Relaxed structures: Pnnm FeAs2(001) on I-42d CuGaS2(101)

2 cells of FeAs2(001) on 2 of CuGaS2(101), with [100] along [010]; the film is strained by +1.2% and −1.5% in the plane and −0.1% along its normal. The learned potential PET-MAD placed the film on the substrate, for up to three pairs of terminations. DFT then relaxed up to 6 Å on each side of the interface, with the rest of the substrate held and the rest of the film rigid, and the same atoms of each slab alone.

The interface (64 As, 20 Cu, 32 Fe, 20 Ga and 40 S atoms), relaxed in r2SCAN+rVV10:
176
Lattice="5.3055 0 0 0 11.7306 0 0 0 60.48" pbc="T T F"
S 3.98 5.031 7.414
S 1.327 10.896 7.414
S 1.266 2.735 8.401
S 3.919 8.601 8.401
Ga 2.272 0.771 8.54
Ga 4.925 6.636 8.54
Ga 2.645 4.394 9.094
Ga 5.298 10.259 9.094
S 4.054 0.371 9.823
S 1.401 6.236 9.823
Cu 0.099 2.175 10.283
Cu 2.752 8.04 10.283
S 3.967 3.873 10.924
S 1.314 9.738 10.924
Cu 5.272 5.646 11.505
Cu 2.62 11.511 11.505
S 1.327 1.569 12.117
S 3.98 7.435 12.117
Ga 2.653 3.332 12.706
Ga 0 9.197 12.706
S 1.324 5.098 13.298
S 3.977 10.964 13.298
Ga 0 0.999 13.889
Ga 2.653 6.865 13.889
S 3.979 2.767 14.483
S 1.326 8.632 14.483
Cu 0 4.532 15.072
Cu 2.653 10.397 15.072
S 1.329 0.433 15.664
S 3.982 6.298 15.664
Cu 2.653 2.199 16.255
Cu 0 8.065 16.255
S 1.326 3.964 16.844
S 3.979 9.83 16.844
Ga 2.653 5.732 17.438
Ga 0 11.597 17.438
S 3.977 1.633 18.029
S 1.324 7.498 18.029
Ga 0 3.399 18.621
Ga 2.653 9.264 18.621
S 3.979 5.166 19.215
S 1.326 11.032 19.215
Cu 2.653 1.066 19.804
Cu 0 6.931 19.804
S 1.329 2.832 20.395
S 3.982 8.698 20.395
Cu 2.653 4.599 20.987
Cu 0 10.464 20.987
S 3.979 0.499 21.576
S 1.326 6.364 21.576
Ga 0 2.266 22.17
Ga 2.653 8.131 22.17
S 3.977 4.032 22.761
S 1.324 9.898 22.761
Ga 0 5.798 23.353
Ga 2.653 11.664 23.353
S 1.326 1.701 23.947
S 3.979 7.566 23.947
Cu 2.653 3.466 24.536
Cu 0 9.331 24.536
S 1.352 5.226 25.1
S 3.994 11.109 25.12
Cu 2.672 6.986 25.718
Cu 0.014 1.144 25.754
S 3.921 2.873 26.329
S 1.36 8.754 26.272
Ga 0.001 4.617 26.83
Ga 2.664 10.518 26.879
S 4.063 6.421 27.426
S 1.338 0.552 27.534
Ga 0.149 8.133 28.116
Ga 2.625 2.348 28.183
S 4.129 9.979 28.591
S 1.194 4.078 28.674
Cu 5.018 0.297 29.048
Cu 3.034 5.497 29.202
S 1.604 7.297 29.669
S 3.798 1.858 30.046
Cu 2.677 9.247 30.082
Cu 4.842 4.012 30.356
As 3.157 5.209 31.581
Fe 2.305 1.442 31.78
As 1.346 3.518 31.825
Fe 2.102 7.368 31.813
As 3.079 10.987 31.78
As 1.213 9.457 31.998
As 0.519 0.625 33.079
Fe 4.857 4.347 33.119
As 0.486 6.481 33.113
As 3.857 8.072 33.134
As 3.915 2.219 33.165
Fe 4.791 10.222 33.213
Fe 2.188 1.401 34.6
As 1.255 3.54 34.592
As 3.163 5.146 34.567
Fe 2.183 7.269 34.614
As 3.126 11.014 34.627
As 1.229 9.398 34.671
As 0.485 0.612 36.012
As 3.891 2.211 36.016
Fe 4.85 4.341 36.004
As 0.488 6.469 36.009
As 3.888 8.068 36.022
Fe 4.837 10.208 36.029
As 1.238 3.548 37.448
As 1.238 9.413 37.448
Fe 2.185 1.408 37.45
As 3.145 5.139 37.452
Fe 2.185 7.273 37.45
As 3.145 11.004 37.452
As 0.487 0.612 38.878
As 3.885 2.203 38.882
Fe 4.844 4.342 38.879
As 0.487 6.477 38.878
As 3.885 8.069 38.882
Fe 4.844 10.207 38.879
Fe 2.185 1.408 40.31
As 1.238 3.548 40.307
As 3.145 5.139 40.311
Fe 2.185 7.273 40.31
As 1.238 9.413 40.307
As 3.145 11.004 40.311
As 0.487 0.612 41.737
As 3.885 2.203 41.741
Fe 4.844 4.342 41.738
As 0.487 6.477 41.737
As 3.885 8.069 41.741
Fe 4.844 10.207 41.738
Fe 2.185 1.408 43.169
As 1.238 3.548 43.166
As 3.145 5.139 43.17
Fe 2.185 7.273 43.169
As 1.238 9.413 43.166
As 3.145 11.004 43.17
As 0.487 0.612 44.596
As 3.885 2.203 44.6
Fe 4.844 4.342 44.598
As 0.487 6.477 44.596
As 3.885 8.069 44.6
Fe 4.844 10.207 44.598
Fe 2.185 1.408 46.028
As 1.238 3.548 46.025
As 3.145 5.139 46.029
Fe 2.185 7.273 46.028
As 1.238 9.413 46.025
As 3.145 11.004 46.029
As 0.487 0.612 47.455
As 3.885 2.203 47.459
Fe 4.844 4.342 47.457
As 0.487 6.477 47.455
As 3.885 8.069 47.459
Fe 4.844 10.207 47.457
Fe 2.187 1.409 48.878
As 1.234 3.544 48.885
As 3.145 5.139 48.884
Fe 2.187 7.274 48.878
As 1.234 9.409 48.885
As 3.145 11.005 48.884
As 0.487 0.601 50.304
As 3.895 2.21 50.306
Fe 4.841 4.341 50.272
As 0.487 6.466 50.304
As 3.895 8.076 50.306
Fe 4.841 10.206 50.272
Fe 2.192 1.407 51.754
As 1.248 3.532 51.769
As 3.134 5.147 51.768
Fe 2.192 7.272 51.754
As 1.248 9.397 51.769
As 3.134 11.012 51.768
Fe 4.841 4.337 52.981
Fe 4.841 10.203 52.981
As 0.463 0.539 53.108
As 3.925 2.263 53.109
As 0.463 6.404 53.108
As 3.925 8.128 53.109

The strained slab of Pnnm FeAs2(001) alone (64 As and 32 Fe atoms), relaxed in r2SCAN+rVV10:
96
Lattice="5.3055 0 0 0 11.7306 0 0 0 34.56" pbc="T T F"
As 1.281 3.456 6.605
As 3.137 5.182 6.606
As 1.281 9.321 6.605
As 3.137 11.047 6.606
Fe 2.209 1.386 6.692
Fe 2.209 7.252 6.692
As 0.519 0.579 7.967
As 3.898 2.194 7.968
Fe 4.862 4.319 7.985
As 0.519 6.444 7.967
As 3.898 8.059 7.967
Fe 4.862 10.184 7.985
Fe 2.209 1.386 9.446
As 1.258 3.514 9.421
As 3.159 5.123 9.422
Fe 2.209 7.252 9.446
As 1.258 9.38 9.421
As 3.159 10.988 9.422
As 0.506 0.585 10.85
Fe 4.862 4.319 10.845
As 0.506 6.45 10.85
Fe 4.861 10.185 10.845
As 3.909 2.188 10.851
As 3.909 8.054 10.851
Fe 2.205 1.385 12.279
As 1.258 3.525 12.276
As 3.165 5.116 12.28
Fe 2.205 7.251 12.279
As 1.258 9.39 12.276
As 3.165 10.982 12.28
As 0.507 0.589 13.706
As 3.906 2.18 13.71
Fe 4.864 4.319 13.708
As 0.507 6.455 13.706
As 3.906 8.046 13.71
Fe 4.864 10.184 13.708
Fe 2.205 1.385 15.138
As 1.258 3.525 15.135
As 3.165 5.116 15.139
Fe 2.205 7.251 15.138
As 1.258 9.39 15.135
As 3.165 10.982 15.139
As 0.507 0.589 16.565
As 3.906 2.18 16.569
Fe 4.864 4.319 16.567
As 0.507 6.455 16.565
As 3.906 8.046 16.569
Fe 4.864 10.184 16.567
Fe 2.205 1.385 17.997
As 1.258 3.525 17.994
As 3.165 5.116 17.998
Fe 2.205 7.251 17.997
As 1.258 9.39 17.994
As 3.165 10.982 17.998
As 0.507 0.589 19.424
As 3.906 2.18 19.428
Fe 4.864 4.319 19.426
As 0.507 6.455 19.424
As 3.906 8.046 19.428
Fe 4.864 10.184 19.426
Fe 2.205 1.385 20.856
As 1.258 3.525 20.854
As 3.165 5.116 20.858
Fe 2.205 7.251 20.856
As 1.258 9.39 20.854
As 3.165 10.982 20.858
As 0.507 0.589 22.283
As 3.906 2.18 22.287
Fe 4.864 4.319 22.285
As 0.507 6.455 22.283
As 3.906 8.046 22.287
Fe 4.864 10.184 22.285
Fe 2.208 1.386 23.706
As 1.255 3.521 23.713
As 3.165 5.116 23.712
Fe 2.208 7.251 23.706
As 1.255 9.386 23.713
As 3.165 10.982 23.712
As 0.507 0.578 25.132
As 3.916 2.188 25.134
Fe 4.862 4.318 25.1
As 0.507 6.443 25.132
As 3.916 8.053 25.134
Fe 4.862 10.183 25.1
Fe 2.212 1.384 26.582
As 1.268 3.509 26.597
As 3.154 5.124 26.596
Fe 2.212 7.249 26.582
As 1.268 9.374 26.597
As 3.154 10.989 26.596
Fe 4.862 4.314 27.809
Fe 4.862 10.18 27.809
As 0.484 0.516 27.936
As 3.946 2.24 27.938
As 0.484 6.381 27.936
As 3.946 8.105 27.938

The interface (64 As, 20 Cu, 32 Fe, 20 Ga and 40 S atoms), relaxed in r2SCAN+rVV10:
176
Lattice="5.3055 0 0 0 11.7306 0 0 0 60.48" pbc="T T F"
S 3.659 1.563 7.312
S 1.006 7.428 7.312
Cu 5.232 0.267 7.866
Cu 2.58 6.132 7.866
Cu 5.001 2.854 8.518
Cu 2.348 8.719 8.518
S 4.074 4.95 8.818
S 1.421 10.816 8.818
Ga 2.738 0.956 9.269
Ga 0.085 6.821 9.269
S 1.361 2.685 9.975
S 4.013 8.55 9.975
Ga 2.645 4.486 10.564
Ga 5.298 10.351 10.564
S 3.971 0.38 11.149
S 1.318 6.245 11.149
Cu 0.001 2.138 11.726
Cu 2.654 8.004 11.726
S 3.982 3.899 12.325
S 1.329 9.764 12.325
Cu 0 5.665 12.917
Cu 2.653 11.53 12.917
S 1.326 1.565 13.506
S 3.979 7.43 13.506
Ga 2.653 3.332 14.1
Ga 0 9.197 14.1
S 1.324 5.098 14.691
S 3.977 10.964 14.691
Ga 0 0.999 15.283
Ga 2.653 6.865 15.283
S 3.979 2.767 15.876
S 1.326 8.632 15.876
Cu 0 4.532 16.466
Cu 2.653 10.397 16.466
S 1.329 0.433 17.057
S 3.982 6.298 17.057
Cu 2.653 2.199 17.649
Cu 0 8.065 17.649
S 1.326 3.964 18.238
S 3.979 9.83 18.238
Ga 2.653 5.732 18.831
Ga 0 11.597 18.831
S 3.977 1.633 19.423
S 1.324 7.498 19.423
Ga 0 3.399 20.015
Ga 2.653 9.264 20.015
S 3.979 5.166 20.608
S 1.326 11.032 20.608
Cu 2.653 1.066 21.197
Cu 0 6.931 21.197
S 1.329 2.832 21.789
S 3.982 8.698 21.789
Cu 2.653 4.599 22.38
Cu 0 10.464 22.38
S 3.979 0.499 22.97
S 1.326 6.364 22.97
Ga 0 2.266 23.563
Ga 2.653 8.131 23.563
S 3.977 4.032 24.155
S 1.324 9.898 24.155
Ga 2.651 11.662 24.735
Ga 0.01 5.795 24.756
S 1.348 1.71 25.326
S 3.955 7.533 25.362
Cu 5.276 9.31 25.888
Cu 2.677 3.474 25.962
S 1.333 5.235 26.543
S 3.962 11.072 26.488
Cu 0.025 1.075 27.06
Cu 2.696 6.978 27.213
S 4.066 2.868 27.674
S 1.27 8.722 27.657
Ga 2.565 10.503 28.222
Ga 5.298 4.697 28.33
S 1.236 0.474 28.864
S 4.014 6.469 29.02
Ga 2.823 2.021 29.405
Ga 0.035 8.287 29.557
S 1.661 4.068 29.823
S 3.882 10.072 30.011
As 3.222 0.97 31.604
As 1.326 8.327 31.616
Fe 2.355 10.453 31.741
As 3.197 6.638 31.759
Fe 2.197 4.572 31.911
As 1.287 2.463 32.077
As 3.949 9.643 33.127
As 0.571 11.252 33.06
Fe 4.855 1.667 33.22
As 3.916 3.804 33.212
As 0.538 5.41 33.19
Fe 4.885 7.511 33.172
As 3.187 0.841 34.611
As 3.167 6.734 34.609
As 1.261 8.332 34.582
Fe 2.226 10.466 34.577
As 1.301 2.462 34.699
Fe 2.226 4.599 34.671
Fe 4.887 1.653 36.04
As 0.521 5.403 36.049
Fe 4.871 7.53 36.033
As 3.922 9.659 36.015
As 0.527 11.248 36.012
As 3.934 3.794 36.058
As 3.183 0.863 37.471
As 1.276 2.454 37.467
Fe 2.224 4.593 37.469
As 3.183 6.728 37.471
As 1.276 8.319 37.467
Fe 2.224 10.459 37.469
Fe 4.882 1.66 38.898
As 3.924 3.798 38.9
As 0.525 5.389 38.896
Fe 4.882 7.525 38.898
As 3.924 9.664 38.9
As 0.525 11.255 38.896
As 3.183 0.863 40.33
As 1.276 2.454 40.326
Fe 2.224 4.593 40.328
As 3.183 6.728 40.33
As 1.276 8.319 40.326
Fe 2.224 10.459 40.328
Fe 4.882 1.66 41.757
As 3.924 3.798 41.76
As 0.525 5.389 41.755
Fe 4.882 7.525 41.757
As 3.924 9.664 41.76
As 0.525 11.255 41.755
As 3.183 0.863 43.189
As 1.276 2.454 43.185
Fe 2.224 4.593 43.188
As 3.183 6.728 43.189
As 1.276 8.319 43.185
Fe 2.224 10.459 43.188
Fe 4.882 1.66 44.616
As 3.924 3.798 44.619
As 0.525 5.389 44.615
Fe 4.882 7.525 44.616
As 3.924 9.664 44.619
As 0.525 11.255 44.615
As 3.183 0.863 46.048
As 1.276 2.454 46.044
Fe 2.224 4.593 46.047
As 3.183 6.728 46.048
As 1.276 8.319 46.044
Fe 2.224 10.459 46.047
Fe 4.882 1.66 47.475
As 3.924 3.798 47.478
As 0.525 5.389 47.474
Fe 4.882 7.525 47.475
As 3.924 9.664 47.478
As 0.525 11.255 47.474
As 3.183 0.862 48.903
As 1.273 2.458 48.903
Fe 2.226 4.593 48.897
As 3.183 6.728 48.903
As 1.273 8.323 48.903
Fe 2.226 10.458 48.897
Fe 4.88 1.661 50.291
As 3.934 3.791 50.324
As 0.525 5.401 50.323
Fe 4.88 7.526 50.291
As 3.934 9.656 50.324
As 0.525 11.266 50.323
As 3.172 0.855 51.787
As 1.286 2.47 51.787
Fe 2.23 4.595 51.773
As 3.172 6.72 51.787
As 1.286 8.335 51.787
Fe 2.23 10.46 51.773
Fe 4.88 1.664 52.999
Fe 4.88 7.53 52.999
As 3.963 3.739 53.128
As 0.501 5.463 53.126
As 3.963 9.604 53.128
As 0.501 11.328 53.126
